Relaxed crystal structures

Si5C6 (R-3c), relaxed in HSE06:
{"group": "R-3c", "cell": {"a": 8.329, "c": 11.22}, "sites": [["Si", "12c", 0, 0, 0.1113], ["Si", "18e", 0.3084, 0, 0.25], ["C", "36f", 0.2268, 0.1655, 0.3078]]}

Si3B2C6 (R-3c), relaxed in HSE06:
{"group": "R-3c", "cell": {"a": 8.021, "c": 11.788}, "sites": [["B", "12c", 0, 0, 0.1625], ["Si", "18e", 0.3121, 0, 0.25], ["C", "36f", 0.219, 0.1583, 0.3094]]}

Si3C2N6 (R-3c), relaxed in HSE06:
{"group": "R-3c", "cell": {"a": 7.118, "c": 13.274}, "sites": [["C", "12c", 0, 0, 0.1946], ["Si", "18e", 0.3576, 0, 0.25], ["N", "36f", 0.2181, 0.076, 0.3395]]}

Al6C5 (R-3c), relaxed in HSE06:
{"group": "R-3c", "cell": {"a": 8.372, "c": 15.693}, "sites": [["C", "12c", 0, 0, 0.2005], ["C", "18e", 0.3675, 0, 0.25], ["Al", "36f", 0.2512, 0.0995, 0.3309]]}
